Relaxed structures from a DFT study of CH3C(CH3)NCHCH adsorbed on Si-terminated NiSi2(111)

They can include metastable forms and reference structures, such as a clean host or a free molecule. Learned potentials proposed many of the starting structures, and made any amorphous part.

A slab (C5H8NNi36Si72), relaxed in rev-vdW-DF2 with the first 54 atoms held:
122
Lattice="11.5344 0 0 -5.7672 9.9891 0 0 0 30" pbc="T T F"
Si 0 2.22 6
Si 3.845 2.22 6
Si 7.69 2.22 6
Si -1.922 5.55 6
Si 1.922 5.55 6
Si 5.767 5.55 6
Si -3.845 8.879 6
Si 0 8.879 6
Si 3.845 8.879 6
Ni 1.922 1.11 6.785
Ni 5.767 1.11 6.785
Ni 9.612 1.11 6.785
Ni 0 4.44 6.785
Ni 3.845 4.44 6.785
Ni 7.69 4.44 6.785
Ni -1.922 7.769 6.785
Ni 1.922 7.769 6.785
Ni 5.767 7.769 6.785
Si 0 0 7.57
Si 3.845 0 7.57
Si 7.69 0 7.57
Si -1.922 3.33 7.57
Si 1.922 3.33 7.57
Si 5.767 3.33 7.57
Si -3.845 6.659 7.57
Si 0 6.659 7.57
Si 3.845 6.659 7.57
Si 1.922 1.11 9.139
Si 5.767 1.11 9.139
Si 9.612 1.11 9.139
Si 0 4.44 9.139
Si 3.845 4.44 9.139
Si 7.69 4.44 9.139
Si -1.922 7.769 9.139
Si 1.922 7.769 9.139
Si 5.767 7.769 9.139
Ni 0 0 9.924
Ni 3.845 0 9.924
Ni 7.69 0 9.924
Ni -1.922 3.33 9.924
Ni 1.922 3.33 9.924
Ni 5.767 3.33 9.924
Ni -3.845 6.659 9.924
Ni 0 6.659 9.924
Ni 3.845 6.659 9.924
Si 0 2.22 10.709
Si 3.845 2.22 10.709
Si 7.69 2.22 10.709
Si -1.922 5.55 10.709
Si 1.922 5.55 10.709
Si 5.767 5.55 10.709
Si -3.845 8.879 10.709
Si 0 8.879 10.709
Si 3.845 8.879 10.709
Si -1.895 3.311 12.27
Si 1.94 3.314 12.264
Si 5.805 3.328 12.266
Si -3.805 6.643 12.271
Si 0.033 6.638 12.271
Si 3.886 6.637 12.289
Si -5.735 9.958 12.279
Si -1.89 9.971 12.272
Si 1.957 9.96 12.282
Ni 3.872 2.223 13.021
Ni 0.025 2.193 13.068
Ni 7.714 2.203 13.054
Ni -1.886 5.522 13.053
Ni 1.95 5.518 13.066
Ni 5.83 5.532 13.097
Ni 3.885 8.85 13.091
Ni -3.804 8.859 13.063
Ni 0.031 8.853 13.064
Si 1.97 1.095 13.803
Si 5.782 1.096 13.782
Si 9.63 1.085 13.82
Si 3.892 4.43 13.845
Si 1.952 7.737 13.847
Si 0.029 4.412 13.87
Si 7.751 4.408 13.909
Si -1.89 7.73 13.851
Si 5.824 7.751 13.883
Si 0.031 2.163 15.421
Si 3.885 2.22 15.384
Si 7.71 2.187 15.422
Si -1.856 5.531 15.435
Si 1.97 5.491 15.443
Si 0.025 8.828 15.445
Si 5.882 5.514 15.492
Si -3.748 8.838 15.451
Si 3.916 8.787 15.49
Ni 5.755 1.089 16.046
Ni 9.589 1.019 16.081
Ni 1.989 1.097 16.086
Ni 1.953 7.691 16.149
Ni 0.04 4.356 16.199
Ni 3.933 4.433 16.151
Ni -1.859 7.723 16.174
Ni 5.873 7.749 16.205
Ni 7.826 4.35 16.26
Si 2.022 3.298 16.846
Si 1.887 9.921 16.794
Si 0.093 0.037 16.878
Si 5.824 3.275 16.895
Si -3.76 6.606 16.939
Si 0.047 6.589 16.906
Si 3.908 6.636 16.913
Si -1.886 9.974 16.879
Si -1.794 3.19 17.02
N 9.744 1.626 18.069
C 7.602 0.604 18.542
C 10.947 0.784 18.581
C 8.569 1.464 18.89
H 0.663 2.554 18.891
H 4.008 8.922 18.882
H 6.742 0.438 19.199
C 0.347 1.641 19.417
C 4.72 9.572 19.413
H 5.61 8.966 19.644
H 1.255 1.078 19.683
H 8.56 2.04 19.824
H -0.158 1.946 20.351
H 4.257 9.881 20.364

A slab (C5H8NNi36Si72), relaxed in rev-vdW-DF2 with the first 54 atoms held:
122
Lattice="11.5344 0 0 -5.7672 9.9891 0 0 0 30" pbc="T T F"
Si 0 2.22 6
Si 3.845 2.22 6
Si 7.69 2.22 6
Si -1.922 5.55 6
Si 1.922 5.55 6
Si 5.767 5.55 6
Si -3.845 8.879 6
Si 0 8.879 6
Si 3.845 8.879 6
Ni 1.922 1.11 6.785
Ni 5.767 1.11 6.785
Ni 9.612 1.11 6.785
Ni 0 4.44 6.785
Ni 3.845 4.44 6.785
Ni 7.69 4.44 6.785
Ni -1.922 7.769 6.785
Ni 1.922 7.769 6.785
Ni 5.767 7.769 6.785
Si 0 0 7.57
Si 3.845 0 7.57
Si 7.69 0 7.57
Si -1.922 3.33 7.57
Si 1.922 3.33 7.57
Si 5.767 3.33 7.57
Si -3.845 6.659 7.57
Si 0 6.659 7.57
Si 3.845 6.659 7.57
Si 1.922 1.11 9.139
Si 5.767 1.11 9.139
Si 9.612 1.11 9.139
Si 0 4.44 9.139
Si 3.845 4.44 9.139
Si 7.69 4.44 9.139
Si -1.922 7.769 9.139
Si 1.922 7.769 9.139
Si 5.767 7.769 9.139
Ni 0 0 9.924
Ni 3.845 0 9.924
Ni 7.69 0 9.924
Ni -1.922 3.33 9.924
Ni 1.922 3.33 9.924
Ni 5.767 3.33 9.924
Ni -3.845 6.659 9.924
Ni 0 6.659 9.924
Ni 3.845 6.659 9.924
Si 0 2.22 10.709
Si 3.845 2.22 10.709
Si 7.69 2.22 10.709
Si -1.922 5.55 10.709
Si 1.922 5.55 10.709
Si 5.767 5.55 10.709
Si -3.845 8.879 10.709
Si 0 8.879 10.709
Si 3.845 8.879 10.709
Si -1.883 3.31 12.27
Si 1.954 3.317 12.268
Si 5.796 3.315 12.282
Si -3.818 6.64 12.28
Si 0.03 6.642 12.279
Si 3.874 6.642 12.277
Si -5.744 9.969 12.28
Si -1.901 9.977 12.281
Si 1.953 9.975 12.278
Ni -1.889 5.518 13.037
Ni 1.952 5.527 13.041
Ni 0.03 8.872 13.043
Ni 0.046 2.205 13.062
Ni 3.866 2.209 13.066
Ni 7.736 2.209 13.059
Ni 5.794 5.523 13.059
Ni -3.819 8.865 13.059
Ni 3.861 8.861 13.075
Si 5.801 1.109 13.821
Si 9.655 1.093 13.847
Si -1.889 7.733 13.83
Si 5.795 7.745 13.848
Si 1.964 1.084 13.882
Si 0.036 4.433 13.878
Si 3.854 4.432 13.879
Si 7.74 4.432 13.869
Si 1.941 7.728 13.868
Si 0.078 2.153 15.44
Si 5.812 5.511 15.435
Si 0.036 8.884 15.406
Si 3.899 2.199 15.472
Si 7.751 2.201 15.459
Si -1.823 5.506 15.465
Si 1.934 5.513 15.468
Si -3.794 8.844 15.462
Si 3.87 8.841 15.476
Ni 5.824 1.09 16.089
Ni 9.683 1.083 16.133
Ni -1.879 7.716 16.101
Ni 5.802 7.734 16.144
Ni 2.003 1.06 16.195
Ni 0.06 4.331 16.15
Ni 3.898 4.417 16.175
Ni 7.738 4.412 16.161
Ni 1.938 7.718 16.16
Si -3.796 6.621 16.837
Si -1.87 3.296 16.889
Si 1.976 3.288 16.902
Si 5.819 3.276 16.896
Si 3.876 6.626 16.889
Si -5.714 9.96 16.902
Si 1.988 9.955 16.913
Si -1.841 9.909 16.971
Si -0.007 7.422 17.446
N -0.172 8.72 18.695
C 2.014 9.739 18.765
C -1.463 9.469 18.868
H -2.632 7.63 19.077
H 5.26 1.427 19.23
H 8.639 0.089 19.355
C 0.937 9.222 19.395
C -2.536 8.619 19.544
H -3.517 9.119 19.503
C 4.465 0.79 19.643
H 3.517 1.349 19.589
H 0.875 9.2 20.492
H -2.269 8.47 20.604
H 4.679 0.605 20.709

A slab (C5H8NNi36Si72), relaxed in rev-vdW-DF2 with the first 54 atoms held:
122
Lattice="11.5344 0 0 -5.7672 9.9891 0 0 0 30" pbc="T T F"
Si 0 2.22 6
Si 3.845 2.22 6
Si 7.69 2.22 6
Si -1.922 5.55 6
Si 1.922 5.55 6
Si 5.767 5.55 6
Si -3.845 8.879 6
Si 0 8.879 6
Si 3.845 8.879 6
Ni 1.922 1.11 6.785
Ni 5.767 1.11 6.785
Ni 9.612 1.11 6.785
Ni 0 4.44 6.785
Ni 3.845 4.44 6.785
Ni 7.69 4.44 6.785
Ni -1.922 7.769 6.785
Ni 1.922 7.769 6.785
Ni 5.767 7.769 6.785
Si 0 0 7.57
Si 3.845 0 7.57
Si 7.69 0 7.57
Si -1.922 3.33 7.57
Si 1.922 3.33 7.57
Si 5.767 3.33 7.57
Si -3.845 6.659 7.57
Si 0 6.659 7.57
Si 3.845 6.659 7.57
Si 1.922 1.11 9.139
Si 5.767 1.11 9.139
Si 9.612 1.11 9.139
Si 0 4.44 9.139
Si 3.845 4.44 9.139
Si 7.69 4.44 9.139
Si -1.922 7.769 9.139
Si 1.922 7.769 9.139
Si 5.767 7.769 9.139
Ni 0 0 9.924
Ni 3.845 0 9.924
Ni 7.69 0 9.924
Ni -1.922 3.33 9.924
Ni 1.922 3.33 9.924
Ni 5.767 3.33 9.924
Ni -3.845 6.659 9.924
Ni 0 6.659 9.924
Ni 3.845 6.659 9.924
Si 0 2.22 10.709
Si 3.845 2.22 10.709
Si 7.69 2.22 10.709
Si -1.922 5.55 10.709
Si 1.922 5.55 10.709
Si 5.767 5.55 10.709
Si -3.845 8.879 10.709
Si 0 8.879 10.709
Si 3.845 8.879 10.709
Si -1.895 3.312 12.277
Si 1.942 3.302 12.275
Si 5.797 3.311 12.279
Si -3.812 6.642 12.275
Si 0.03 6.638 12.278
Si 3.883 6.638 12.272
Si -5.727 9.978 12.264
Si -1.889 9.971 12.273
Si 1.958 9.973 12.276
Ni 1.956 5.515 13.046
Ni 3.903 8.87 13.035
Ni 0.015 2.195 13.088
Ni 3.869 2.195 13.061
Ni 7.724 2.198 13.062
Ni -1.889 5.53 13.064
Ni 5.805 5.534 13.064
Ni -3.806 8.866 13.064
Ni 0.031 8.86 13.065
Si 5.802 1.093 13.849
Si 3.883 4.415 13.84
Si -1.888 7.748 13.844
Si 1.976 7.75 13.769
Si 5.81 7.755 13.85
Si 1.947 1.091 13.862
Si 9.631 1.079 13.902
Si 0.034 4.422 13.854
Si 7.726 4.414 13.856
Si 3.88 2.173 15.443
Si 1.984 5.508 15.434
Si 5.816 5.53 15.444
Si 3.941 8.847 15.416
Si -3.782 8.865 15.448
Si 0.008 2.198 15.473
Si 7.737 2.193 15.462
Si -1.892 5.522 15.461
Si 0.064 8.85 15.455
Ni 2.038 7.735 16.012
Ni 3.898 4.397 16.144
Ni -1.863 7.751 16.14
Ni 1.941 1.095 16.173
Ni 5.82 1.072 16.152
Ni 9.615 1.052 16.237
Ni 0.038 4.438 16.154
Ni 7.729 4.409 16.161
Ni 5.849 7.744 16.162
Si 5.802 3.3 16.843
Si -1.867 3.318 16.915
Si 1.953 3.327 16.885
Si -3.775 6.637 16.898
Si 3.899 6.639 16.882
Si 0.108 6.703 16.872
Si -5.74 9.955 16.896
Si -1.885 9.967 16.908
Si 1.909 9.829 16.989
C 0.532 7.011 18.669
H 8.305 1.755 18.843
N 1.325 9.392 18.893
H 6.651 2.373 19.049
H 0.448 6.116 19.3
C 1.016 8.082 19.341
C 7.438 1.739 19.518
C 6.905 0.385 19.756
H 1.264 7.947 20.398
H 7.699 2.22 20.473
H -0.527 9.498 20.803
C 6.088 0.182 20.993
H 5.721 1.149 21.361
H 0.926 9.721 21.801

A slab (C5H8NNi36Si72), relaxed in rev-vdW-DF2 with the first 54 atoms held:
122
Lattice="11.5344 0 0 -5.7672 9.9891 0 0 0 30" pbc="T T F"
Si 0 2.22 6
Si 3.845 2.22 6
Si 7.69 2.22 6
Si -1.922 5.55 6
Si 1.922 5.55 6
Si 5.767 5.55 6
Si -3.845 8.879 6
Si 0 8.879 6
Si 3.845 8.879 6
Ni 1.922 1.11 6.785
Ni 5.767 1.11 6.785
Ni 9.612 1.11 6.785
Ni 0 4.44 6.785
Ni 3.845 4.44 6.785
Ni 7.69 4.44 6.785
Ni -1.922 7.769 6.785
Ni 1.922 7.769 6.785
Ni 5.767 7.769 6.785
Si 0 0 7.57
Si 3.845 0 7.57
Si 7.69 0 7.57
Si -1.922 3.33 7.57
Si 1.922 3.33 7.57
Si 5.767 3.33 7.57
Si -3.845 6.659 7.57
Si 0 6.659 7.57
Si 3.845 6.659 7.57
Si 1.922 1.11 9.139
Si 5.767 1.11 9.139
Si 9.612 1.11 9.139
Si 0 4.44 9.139
Si 3.845 4.44 9.139
Si 7.69 4.44 9.139
Si -1.922 7.769 9.139
Si 1.922 7.769 9.139
Si 5.767 7.769 9.139
Ni 0 0 9.924
Ni 3.845 0 9.924
Ni 7.69 0 9.924
Ni -1.922 3.33 9.924
Ni 1.922 3.33 9.924
Ni 5.767 3.33 9.924
Ni -3.845 6.659 9.924
Ni 0 6.659 9.924
Ni 3.845 6.659 9.924
Si 0 2.22 10.709
Si 3.845 2.22 10.709
Si 7.69 2.22 10.709
Si -1.922 5.55 10.709
Si 1.922 5.55 10.709
Si 5.767 5.55 10.709
Si -3.845 8.879 10.709
Si 0 8.879 10.709
Si 3.845 8.879 10.709
Si -1.889 3.311 12.273
Si 1.949 3.319 12.265
Si 5.797 3.314 12.275
Si -3.807 6.641 12.279
Si 0.047 6.63 12.276
Si 3.887 6.643 12.277
Si -5.733 9.973 12.276
Si -1.893 9.967 12.272
Si 1.96 9.967 12.277
Ni 3.858 2.209 13.034
Ni 0.038 8.845 13.047
Ni 0.034 2.208 13.064
Ni 7.73 2.2 13.064
Ni -1.875 5.524 13.063
Ni 1.982 5.525 13.088
Ni 5.806 5.527 13.064
Ni -3.811 8.863 13.062
Ni 3.884 8.862 13.063
Si 1.956 1.095 13.85
Si 5.79 1.09 13.77
Si 9.654 1.09 13.843
Si 7.732 4.422 13.85
Si -1.884 7.745 13.842
Si 0.053 4.422 13.863
Si 3.905 4.408 13.904
Si 5.808 7.744 13.853
Si 1.967 7.752 13.854
Si 0.049 2.205 15.448
Si 3.861 2.189 15.417
Si -1.846 5.502 15.443
Si 0.052 8.837 15.436
Si -3.78 8.86 15.443
Si 7.739 2.188 15.453
Si 2.026 5.527 15.475
Si 5.832 5.521 15.461
Si 3.928 8.85 15.458
Ni 5.764 1.075 16.013
Ni 9.666 1.09 16.139
Ni -1.861 7.725 16.145
Ni 1.954 1.085 16.161
Ni 0.094 4.423 16.175
Ni 3.956 4.382 16.239
Ni 7.751 4.399 16.153
Ni 5.842 7.738 16.158
Ni 2 7.767 16.155
Si -3.769 6.629 16.843
Si 7.696 0.041 16.873
Si -1.848 3.305 16.906
Si 2.007 3.294 16.898
Si 3.902 6.647 16.914
Si 0.08 6.657 16.886
Si -5.726 9.964 16.897
Si -1.866 9.969 16.884
Si 5.892 3.171 16.989
C 7.253 0.347 18.666
H 5.285 5.094 18.845
N 6.475 2.732 18.893
H 6.945 5.697 19.052
C 6.773 1.419 19.339
H 1.559 9.437 19.294
C 6.151 5.07 19.521
C 6.673 3.711 19.757
H 6.517 1.282 20.394
H 5.895 5.554 20.475
H 8.328 2.814 20.801
C 7.491 3.5 20.992
H 7.874 4.463 21.355
H 6.883 3.062 21.803

A slab (C5H8NNi36Si72), relaxed in rev-vdW-DF2 with the first 54 atoms held:
122
Lattice="11.5344 0 0 -5.7672 9.9891 0 0 0 30" pbc="T T F"
Si 0 2.22 6
Si 3.845 2.22 6
Si 7.69 2.22 6
Si -1.922 5.55 6
Si 1.922 5.55 6
Si 5.767 5.55 6
Si -3.845 8.879 6
Si 0 8.879 6
Si 3.845 8.879 6
Ni 1.922 1.11 6.785
Ni 5.767 1.11 6.785
Ni 9.612 1.11 6.785
Ni 0 4.44 6.785
Ni 3.845 4.44 6.785
Ni 7.69 4.44 6.785
Ni -1.922 7.769 6.785
Ni 1.922 7.769 6.785
Ni 5.767 7.769 6.785
Si 0 0 7.57
Si 3.845 0 7.57
Si 7.69 0 7.57
Si -1.922 3.33 7.57
Si 1.922 3.33 7.57
Si 5.767 3.33 7.57
Si -3.845 6.659 7.57
Si 0 6.659 7.57
Si 3.845 6.659 7.57
Si 1.922 1.11 9.139
Si 5.767 1.11 9.139
Si 9.612 1.11 9.139
Si 0 4.44 9.139
Si 3.845 4.44 9.139
Si 7.69 4.44 9.139
Si -1.922 7.769 9.139
Si 1.922 7.769 9.139
Si 5.767 7.769 9.139
Ni 0 0 9.924
Ni 3.845 0 9.924
Ni 7.69 0 9.924
Ni -1.922 3.33 9.924
Ni 1.922 3.33 9.924
Ni 5.767 3.33 9.924
Ni -3.845 6.659 9.924
Ni 0 6.659 9.924
Ni 3.845 6.659 9.924
Si 0 2.22 10.709
Si 3.845 2.22 10.709
Si 7.69 2.22 10.709
Si -1.922 5.55 10.709
Si 1.922 5.55 10.709
Si 5.767 5.55 10.709
Si -3.845 8.879 10.709
Si 0 8.879 10.709
Si 3.845 8.879 10.709
Si 0.039 0.008 12.276
Si -1.886 3.317 12.28
Si 1.945 3.32 12.277
Si 5.796 3.312 12.268
Si -3.8 6.635 12.279
Si 0.031 6.632 12.283
Si 3.867 6.626 12.277
Si -1.892 9.976 12.27
Si 1.957 9.968 12.266
Ni 7.718 2.193 13.039
Ni 5.806 5.53 13.05
Ni -3.812 8.864 13.042
Ni 0.034 8.865 13.049
Ni 3.896 8.857 13.018
Ni 0.035 2.239 13.115
Ni 3.873 2.207 13.051
Ni -1.87 5.518 13.101
Ni 1.937 5.515 13.109
Si 1.96 1.093 13.846
Si 5.791 1.096 13.833
Si 9.648 1.084 13.806
Si 7.726 4.409 13.837
Si 5.811 7.745 13.833
Si -1.885 7.753 13.824
Si 1.969 7.759 13.796
Si 3.888 4.417 13.853
Si 0.034 4.433 14.008
Si 7.7 2.149 15.411
Si 3.882 2.194 15.427
Si 5.824 5.511 15.432
Si 3.933 8.841 15.382
Si -3.796 8.857 15.419
Si 0.064 8.879 15.428
Si 0.033 2.246 15.525
Si -1.884 5.524 15.509
Si 1.947 5.506 15.522
Ni 9.652 1.043 16.077
Ni 1.954 1.09 16.141
Ni 5.789 1.083 16.149
Ni 7.729 4.378 16.123
Ni 5.843 7.72 16.141
Ni -1.874 7.763 16.097
Ni 2.027 7.778 16.059
Ni 3.901 4.412 16.154
Ni -0.011 4.463 16.417
Si -5.732 9.931 16.842
Si 9.55 3.184 16.915
Si 5.822 3.297 16.88
Si -3.782 6.619 16.907
Si 3.902 6.651 16.864
Si 0.121 6.773 16.87
Si -1.893 9.959 16.874
Si 1.974 9.967 16.888
Si 2.039 3.277 16.968
N -0.512 4.449 18.4
C 0.074 6.74 18.683
H 0.109 1.875 18.771
C -1.469 3.393 18.776
C -0.399 5.548 19.172
H 8.431 4.75 19.315
H 0.26 7.601 19.327
C -0.752 2.189 19.379
H 10.101 1.332 19.49
H 8.141 3.033 19.687
C 8.907 3.825 19.674
H -0.714 5.45 20.219
H -0.367 2.465 20.377
H 9.237 3.977 20.714
